Relaxed structures: amorphous Si35In12Te53

A learned potential made each cell by melting and quenching, and DFT then relaxed it at 0 K.

A cell of the glass, with its volume free (12 In, 35 Si and 53 Te atoms), relaxed in r2SCAN+rVV10:
100
Lattice="14.9465 0 0 0 14.9465 0 0 0 14.9465" pbc="T T T"
Te 13.902 5.843 0.094
Si 8.955 10.145 0.098
Te 10.873 8.579 0.212
Te 4.277 3.41 0.717
Te 8.561 4.977 0.707
Te 9.243 12.425 1.174
Te 13.179 12.627 1.192
Si 0.316 14.088 1.237
Te 2.803 11.157 1.592
Si 6.641 3.625 1.658
Te 2.845 6.785 1.727
Te 7.607 8.993 1.914
Te 10.836 1.16 2.001
Te 14.873 1.5 2.1
Si 0.319 6.726 2.081
Te 14.368 9.08 2.18
Te 6.971 1.308 2.531
In 12.445 4.111 2.463
Si 1.695 13.075 2.838
Si 8.299 11.109 3.136
In 2.546 2.788 3.486
Si 9.127 1.981 3.63
Te 3.492 14.691 3.627
Te 6.504 5.072 3.75
Te 10.447 6.288 3.774
Te 6.129 12.132 3.931
In 12.673 0.675 4.102
Te 0.198 5.322 4.151
Si 8.897 4.331 4.331
Te 0.42 11.92 4.612
Te 10.079 11.074 4.948
Te 9.315 0.226 5.415
Te 3.14 9.401 5.355
In 12.725 6.266 5.538
Te 13.645 8.994 5.506
Te 12.567 3.112 5.772
In 13.892 13.866 5.957
Si 6.317 11.639 6.379
In 3.474 14.78 6.446
Si 0.935 8.886 6.63
Te 4.733 2.432 6.736
Te 0.799 1.073 6.859
Te 8.564 4.284 6.88
Si 8.478 10.781 6.918
In 7.44 1.471 7.054
Te 5.056 6.03 7.1
Te 8.386 8.282 7.217
Si 4.753 10.043 7.216
Si 10.993 3.845 7.602
Te 1.06 6.608 7.718
Te 5.865 13.724 7.757
Si 5.986 8.189 7.965
Te 11.929 6.06 8.24
Si 0.617 10.599 8.223
Te 2.223 12.582 8.249
Te 13.362 11.871 8.31
Te 12.097 0.182 8.441
Te 9.152 12.186 8.892
Si 14.489 0.822 9.107
Si 3.637 2.998 9.094
Si 3.785 10.732 9.289
Si 11.027 2.257 9.379
Si 5 4.924 9.373
Te 8.779 1.015 9.653
Si 1.864 7.389 9.962
Si 1.793 9.713 10.047
Te 14.491 3.148 10.095
In 0.034 13.454 10.294
Te 7.359 4.916 10.43
Te 5.681 8.455 10.481
Si 3.966 6.581 10.648
Te 5.009 1.479 10.752
Si 7.292 2.515 11.102
Te 12.426 9.021 11.121
In 10.39 10.915 11.124
Te 4.757 12.269 11.086
Si 12.214 3.042 11.277
Te 11.037 5.225 11.718
Te 0.202 6.59 11.661
In 7.682 13.312 12.161
Si 1.526 10.347 12.275
Te 11.339 13.261 12.403
Te 8.067 10.171 12.697
Si 0.208 12.289 12.672
Te 3.988 5.42 12.883
Te 1.619 1.091 12.961
Si 3.657 10.983 12.969
Si 1.14 8.278 13.291
Te 7.829 1.71 13.381
Te 12.375 1.951 13.521
Si 12.584 9.559 13.586
In 4.339 1.361 13.705
Si 13.045 11.898 13.687
In 10.029 3.522 13.755
Te 4.954 9.104 14.065
Si 1.377 13.822 14.083
Si 3.097 7.391 14.217
Si 3.35 12.628 14.575
Si 14.274 8.37 14.692
Te 5.49 13.943 14.725

A cell of the glass, with its volume free (12 In, 35 Si and 53 Te atoms), relaxed in r2SCAN+rVV10:
100
Lattice="15.1135 0 0 0 15.1135 0 0 0 15.1135" pbc="T T T"
Si 3.966 3.386 0.014
Si 2.282 7.048 0.033
Si 12.129 6.097 0.077
In 10.799 1.171 0.285
Te 5.07 13.429 0.329
Te 6.159 4.576 0.456
Si 0.148 7.933 0.501
Te 1.711 0.425 0.584
Te 7.57 1.355 0.821
Te 0.166 3.772 0.773
Te 9.99 9.443 0.842
Si 5.637 6.923 1.189
In 12.41 12.756 1.162
Te 10.143 5.11 1.276
Si 14.158 6.002 1.291
Si 3.566 1.722 1.671
Si 5.505 0.322 1.837
Te 13.452 0.183 2.056
Te 3.416 7.38 2.257
Si 9.496 7.385 2.27
Te 0.14 9.601 2.369
Si 7.231 7.256 2.919
Te 9.784 1.672 3.524
Te 12.607 11.554 3.67
Te 14.081 5.779 3.833
Te 2.614 2.431 3.894
Te 7.229 4.835 3.875
Si 11.849 0.265 3.969
In 13.154 8.535 3.993
Si 5.923 0.097 4.179
Te 8.857 12.833 4.16
Te 6.503 9.111 4.33
Te 10.465 7.896 4.543
Si 8.235 0.072 4.808
Si 11.231 13.272 4.872
Te 5.033 13.002 5.088
Te 0.486 12.93 5.259
Si 4.363 1.4 5.426
Te 2.552 9.086 5.628
Te 13.101 1.622 5.684
Te 10.83 4.738 5.99
Te 4.357 5.484 5.98
In 0.562 7.174 5.984
Si 8.313 5.043 6.168
In 8.771 9.772 6.396
Si 0.802 10.703 6.489
Si 3.897 14.565 6.721
Si 8.809 1.144 6.848
Si 10.906 2.367 6.845
Si 5.08 3.183 6.798
Te 13.795 9.274 6.796
Si 7.431 3.077 7.086
Si 1.745 13.788 7.291
Te 11.365 13.081 7.382
Te 0.477 4.902 7.528
Te 7.622 6.927 7.756
Si 2.896 5.377 8.055
In 13.289 14.922 8.142
Te 7.725 12.278 8.171
Te 0.784 0.601 8.552
Te 1.584 11.667 8.709
Te 3.751 3.166 8.971
Si 8.648 0.635 9.13
Te 12.151 6.248 9.09
Te 4.727 15.039 9.106
Te 12.037 2.324 9.211
Te 3.034 7.543 9.417
Te 7.922 3.119 9.594
In 9.442 5.816 9.589
Si 7.051 14.119 9.577
Te 6.75 9.436 10.026
In 4.61 11.674 10.435
Si 10.518 0.746 10.566
Te 12.362 14.257 11.164
Te 9.773 10.173 11.301
Si 12.549 6.987 11.438
Si 3.422 6.37 11.622
Te 14.499 8.583 11.614
Te 5.511 5.052 11.654
In 6.71 7.541 11.941
Te 7.012 13.435 12.018
Te 1.507 4.79 12.103
Si 10.754 8.122 12.345
Te 2.179 13.688 12.258
Te 9.133 6.171 12.441
Te 9.62 2.153 12.487
Te 2.612 10.165 12.452
In 11.369 12.016 12.733
Te 4.399 1.897 13.008
Te 12.826 4.967 13.028
In 7.177 0.822 13.226
Si 3.433 8.021 13.343
Si 13.872 9.052 14.042
Si 3.407 14.818 13.998
Te 14.009 11.625 14.122
Te 5.697 8.699 14.42
Si 11.659 8.283 14.478
Si 2.078 4.767 14.57
In 2.056 11.814 14.979
Te 10.009 13.232 14.956

A cell of the glass, with its volume free (12 In, 35 Si and 53 Te atoms), relaxed in r2SCAN+rVV10:
100
Lattice="14.9631 0 0 0 14.9631 0 0 0 14.9631" pbc="T T T"
In 10.608 2.337 0.311
Si 6.853 10.063 0.367
Si 8.2 13.512 0.35
Si 4.119 13.585 0.443
Te 5.707 2.831 0.592
Si 10.258 14.72 0.61
Te 1.652 6.004 0.721
Te 13.554 2.886 0.78
Si 6.795 7.729 0.837
Te 10.684 10.229 0.868
Si 13.94 0.283 0.998
Si 3.248 7.929 0.996
Si 2.732 0.377 1.273
Te 14.793 10.003 1.46
Te 8.725 6.314 1.64
Te 12.602 6.825 1.654
Si 2.327 10.051 1.652
Si 6.166 13.417 1.658
Si 11.994 14.569 2.218
Si 4.369 1.632 2.44
Si 12.585 4.438 2.575
Te 5.068 7.277 2.613
Te 6.555 11.125 2.637
Te 0.781 14.686 2.723
Te 10.299 3.297 3.115
Te 12.592 12.397 3.274
In 10.653 7.349 3.666
Te 2.83 11.442 3.706
Te 5.861 14.956 3.664
Si 11.307 1.005 4.002
Te 3.359 3.35 4.043
Te 0.724 6.218 4.279
Te 9.831 9.812 4.644
Si 13.575 4.889 4.662
Te 9.315 14.856 5.047
Te 14.229 9.661 5.25
Si 1.759 10.1 5.525
Te 7.348 6.115 5.628
Te 14.609 2.879 5.736
In 11.276 12.968 5.71
Si 12.689 1.279 5.937
Te 11.926 6.299 5.932
Te 3.338 8.155 5.918
In 7.626 8.828 6.108
Te 5.896 11.071 6.142
Te 13.947 14.076 6.443
Si 3.701 2.889 6.573
Si 1.553 6.537 6.653
Te 9.608 3.205 6.884
Te 6.195 2.727 7.078
In 10.475 10.896 7.378
Si 2.709 4.759 7.725
Si 14.637 9.776 7.732
Te 1.65 11.368 7.736
Te 2.965 0.807 7.791
Si 11.404 1.786 7.842
Si 6.584 5.125 7.825
Si 6.53 10.981 8.539
Te 0.094 7.398 8.569
Te 8.501 9.364 8.849
In 10.484 5.009 8.887
Te 4.543 6.098 8.854
Te 12.804 10.845 9.186
Te 7.227 13.311 9.185
In 13.358 13.738 9.219
Te 10.649 14.748 9.256
Te 12.669 3.255 9.464
Te 11.443 7.534 9.51
Te 1.352 3.924 9.644
Te 7.871 5.291 10.008
Te 4.796 9.878 10.035
Si 2.621 1.741 10.225
In 7.599 2.13 10.174
Te 14.487 0.103 11.414
Te 4.786 3.096 11.429
Te 3.744 13.565 11.408
Si 7.319 12.448 11.546
In 11.776 1.28 11.634
Te 2.691 7.312 11.931
Si 5.216 11.513 11.879
In 11.933 7.325 12.24
Te 9.155 10.88 12.152
Te 14.009 5.483 12.727
Te 13.08 9.926 12.652
Te 10.194 3.403 12.754
Te 1.588 11.123 12.996
Te 7.447 14.58 13.045
Te 11.143 13.929 13.35
Si 4.819 14.606 13.411
Si 4.364 1.91 13.592
Te 6.249 6.651 13.606
Si 0.764 7.08 13.571
Si 4.202 8.142 13.755
Si 4.976 10.346 13.907
Si 0.068 9.316 14.008
In 14.144 13.238 13.973
Te 1.918 1.706 14.229
In 10.448 7.6 14.618
Si 8.748 11.231 14.655
Si 3.222 11.452 14.935

A cell of the glass, with its volume free (12 In, 35 Si and 53 Te atoms), relaxed in r2SCAN+rVV10:
100
Lattice="14.8281 0 0 0 14.8281 0 0 0 14.8281" pbc="T T T"
Si 7.843 3.666 0.228
Te 14.33 1.939 0.307
Si 1.334 7.486 0.36
Si 0.498 11.36 0.889
Te 1.857 13.499 1.312
Si 3.975 9.883 1.383
Te 4.903 12.209 1.54
Te 4.109 1.926 1.595
Si 7.358 11.445 1.618
Te 1.076 5.402 1.708
Si 1.673 9.454 1.676
Si 13.23 12.075 1.763
Si 0.181 0.422 2.127
Te 7.559 8.948 2.143
Te 11.816 3.307 2.276
Te 7.577 4.316 2.646
Te 10.8 7.103 2.557
Si 5.217 8.874 3.046
Te 11.505 10.637 2.975
Te 7.434 0.281 3.062
Si 13.413 13.909 3.173
Te 11.007 14.74 3.152
Si 10.001 4.809 3.28
Te 4.451 6.498 3.298
Si 7.807 12.616 3.597
Te 1.416 1.883 3.809
In 13.49 5.613 3.78
Si 10.141 12.52 4.02
Te 0.917 8.86 4.084
Si 4.705 10.194 4.943
Te 4.211 13.888 4.916
Si 2.807 7.252 5.062
Si 6.029 0.766 5.172
Te 5.216 3.151 5.197
Si 6.074 12.11 5.213
In 10.419 7.683 5.324
Te 14.613 13.125 5.342
In 2.335 11.289 5.471
Te 10.066 4.89 5.795
Si 0.437 0.756 5.858
Te 8.028 9.059 5.868
Te 1.354 5.434 5.983
Te 13.032 1.891 6.086
Te 10.652 12.983 6.424
Te 12.516 9.056 6.708
Te 4.146 8.517 6.816
In 3.089 3.379 7.096
Te 7.257 0.282 7.299
Si 6.375 12.736 7.44
Si 10.975 10.825 7.635
Te 1.917 0.932 7.871
In 7.038 4.047 7.864
Si 8.969 9.758 8.07
Te 2.111 11.914 8.255
Si 12.529 1.175 8.443
Te 10.136 1.873 8.759
Si 4.495 12.584 8.889
Si 7.655 11.477 8.962
Te 4.093 5.127 9.056
Te 11.166 6.371 9.21
Te 13.276 13.688 9.337
In 14.551 6.162 9.647
Si 11.314 12.057 9.628
Si 9.35 8.114 9.715
Te 7.122 6.897 9.916
Te 13.673 2.811 10.034
Te 13.905 9.428 10.105
Te 5.589 10.542 10.094
Te 4.619 14.665 10.235
Te 9.097 13.095 10.328
Si 11.24 2.821 10.82
Te 7.153 2.744 11.151
Si 10.372 4.975 11.15
Te 2.373 7.764 11.176
Si 11.918 10.533 11.273
In 4.416 3.648 11.397
Si 8.042 5.065 11.436
Te 9.799 9.257 11.909
Te 1.735 12.745 11.878
Te 2.137 2.216 12.137
Si 0.503 9.126 12.181
In 14.261 0.226 12.39
Te 10.84 1.217 12.693
Te 13.86 5.397 12.832
In 5.904 12.376 13
In 3.757 14.572 13.244
Si 12.989 11.111 13.273
Si 0.503 11.163 13.319
Te 10.985 5.786 13.51
Si 3.104 7.331 13.588
Si 14.373 7.705 13.712
Te 7.861 5.995 13.825
Te 4.61 9.336 13.849
Te 4.384 5.198 13.868
Te 6.013 1.938 14.392
Te 8.586 12.085 14.437
Te 12.221 13.155 14.523
In 10.39 3.124 14.687
In 2.169 3.266 14.811
Te 12.506 9.059 14.753

A cell of the glass, with its volume free (12 In, 35 Si and 53 Te atoms), relaxed in r2SCAN+rVV10:
100
Lattice="14.8452 0 0 0 14.8452 0 0 0 14.8452" pbc="T T T"
Te 13.683 9.471 0.073
Te 10.768 7.577 0.199
In 0.702 0.393 0.259
Te 5.285 11.26 0.279
Si 3.015 12.265 0.28
Te 8.884 11.417 0.987
Te 3.529 14.683 1.011
Te 11.052 0.106 1.206
In 1.138 5.767 1.22
Si 8.741 6.489 1.22
Te 14.209 2.523 1.325
Te 2.687 8.127 1.268
Te 7.01 1.069 1.42
Te 14.158 12.944 1.425
Te 10.039 4.247 1.574
Si 0.712 9.525 1.754
Si 1.464 11.697 1.976
Te 3.068 3.88 2.068
Si 9.747 13.218 2.506
Te 13.585 5.825 2.71
Si 7.484 10.858 3.029
Si 1.083 2.819 3.144
Te 6.162 8.737 3.2
In 8.166 3.032 3.335
Si 7.93 14.411 3.328
Si 8.137 7.164 3.377
Si 4.151 13.738 3.411
Te 14.132 9.418 3.804
Si 6.316 12.764 3.819
Te 13.637 14.571 3.815
Si 2.259 12.492 4.08
Te 10.234 8.293 4.222
Si 14.537 4.245 4.383
Te 6.863 5.247 4.395
Te 10.909 12.281 4.574
Te 4.499 1.05 4.671
Si 9.106 10.496 4.664
Si 1.982 1.416 4.808
Te 3.089 6.324 4.933
Si 0.899 14.186 5.137
Te 8.681 1.06 5.204
Te 12.729 2.666 5.253
Te 3.309 10.605 5.379
In 1.334 8.524 5.451
Si 1.133 5.109 5.995
Te 6.541 12.717 6.388
Si 7.952 10.634 6.687
Te 1.895 2.815 6.936
Te 10.388 5.749 6.947
Te 14.345 11.351 6.885
Te 6.486 8.548 7.18
Si 0.511 13.589 7.395
Te 0.319 6.894 7.637
In 12.123 3.68 7.867
Te 6.594 4.385 7.954
In 3.585 6.813 8.093
Te 11.331 9.277 8.144
Te 2.968 13.628 8.058
Si 9.388 10.839 8.537
Si 8.659 5.684 8.742
In 3.558 10.461 8.735
Te 10.099 13.222 8.932
Te 13.81 14.84 8.938
Si 13.183 10.774 9.036
Te 6.755 0.544 9.055
Si 7.513 7.711 9.372
Te 14.373 3.913 9.535
Te 10.414 2.254 9.587
In 4.02 0.792 9.779
Si 12.447 12.862 9.88
Te 3.301 3.672 10.082
Si 8.168 9.814 10.242
Si 5.738 4.381 10.343
Te 14.676 9.337 10.434
Si 9.694 4.448 10.475
Te 6.242 11.44 10.606
Si 6.142 6.651 10.986
Te 11.46 6.323 11.083
Si 6.765 0.738 11.556
Te 4.008 7.561 11.983
Si 6.566 3.012 12.067
In 13.402 4.381 12.094
Te 9.745 9.951 12.199
Te 4.598 14.599 12.314
Te 0.842 0.981 12.387
Te 12.549 13.026 12.383
Si 8.536 4.16 12.494
In 4.666 10.204 12.599
Te 8.771 14.389 12.618
Si 7.779 6.348 12.698
Si 9.818 7.516 12.713
In 14.391 10.941 12.687
Te 2.238 11.942 12.715
In 2.455 3.236 12.857
Te 0.842 5.618 13.201
Te 12.1 2.263 13.332
Te 5.018 3.499 14.003
Si 9.863 3.071 14.106
Si 9.064 0.933 14.694
Te 6.625 6.931 14.824

A cell of the glass, with its volume free (12 In, 35 Si and 53 Te atoms), relaxed in r2SCAN+rVV10:
100
Lattice="14.833 0 0 0 14.833 0 0 0 14.833" pbc="T T T"
Te 11.024 11.436 0.187
Si 4.399 13.237 0.287
Te 9.882 0.926 0.488
Si 4.056 2.335 0.789
In 11.119 3.541 0.842
Te 6.852 13.497 0.828
Te 2.065 5.579 1.107
Te 6.517 2.487 1.419
Te 3.759 9.308 1.44
Te 14.22 14.054 1.423
Te 14.784 10.264 1.469
In 7.768 5.074 1.718
Si 13.63 8.019 1.756
In 11.437 13.688 1.762
Te 11.061 8.268 1.987
Te 3.068 12.8 2.395
Te 2.299 2.238 2.619
Te 6.47 7.272 2.8
Te 10.01 4.433 3.49
Te 13.86 4.671 3.725
Si 3.087 0.085 3.798
Si 14.591 7.125 3.756
In 13.897 1.254 3.882
Si 10.323 7.005 4.034
Te 8.588 11.426 3.965
In 4.186 4.473 4.227
Te 2.231 7.372 4.311
Te 10.944 14.695 4.332
Te 13.104 10.964 4.441
Te 5.318 0.909 4.709
Si 8.1 7.598 4.692
Te 4.88 10.078 5.223
Te 1.182 14.134 5.215
Si 13.64 8.629 5.318
Si 7.413 9.754 5.491
Si 9.907 12.77 5.622
Si 11.654 7.596 5.921
Si 13.466 4.326 6.234
Te 7.454 5.907 6.466
Si 11.684 11.485 6.46
Te 2.531 3.448 6.72
Si 1.586 7.104 6.77
Te 13.24 1.95 6.968
Te 9.236 2.4 7.033
In 5.995 14.447 7.117
Si 0.649 5.011 7.185
Si 11.766 5.64 7.185
Te 10.645 9.367 7.418
Si 9.541 4.859 7.485
Te 0.121 9.016 7.454
Te 8.714 13.662 7.629
Si 4.989 10.63 7.689
In 1.16 0.928 7.821
Te 13.303 12.782 7.94
Te 7.437 10.07 7.992
Te 3.638 6.87 8.218
Te 4.069 12.883 8.375
In 6.867 1.949 8.694
In 11.048 0.994 9.048
Si 3.993 9.156 9.245
Si 12.519 5.677 9.425
Te 0.096 5.002 9.665
Si 9.236 5.131 9.788
In 3.545 1.717 9.867
Te 6.899 4.327 10.341
Te 2.041 10.331 10.365
In 12.453 12.439 10.583
Te 11.243 3.846 10.671
Te 9.396 7.53 10.662
Te 12.167 7.781 10.745
Te 5.915 8.266 10.684
Te 9.826 11.579 10.876
Te 1.476 14.219 11.22
Te 8.866 1.181 11.378
Te 6.021 12.271 11.697
Te 2.26 6.886 11.928
Te 12.744 0.245 12.1
Te 13.821 10.823 12.308
Te 5.318 1.014 12.408
Te 1.917 3.274 12.402
Si 4.558 7.692 12.738
Si 2.212 10.938 12.887
Si 10.349 -0.001 13.005
In 7.352 2.955 13.185
Si 0.623 12.609 13.182
Si 9.759 12.556 13.173
Si 1.552 0.854 13.281
Si 4.369 11.543 13.446
Si 7.549 12.056 13.704
Te 5.463 5.548 13.849
Te 9.277 5.07 14.112
Si 3.697 0.476 14.24
Si 1.21 7.215 14.193
Si 5.154 9.483 14.192
Si 14.206 0.767 14.302
Si 3.357 4.168 14.328
Te 13.533 6.964 14.294
Te 7.636 9.601 14.507
Si 1.751 9.436 14.726
Te 13.737 3.213 14.788
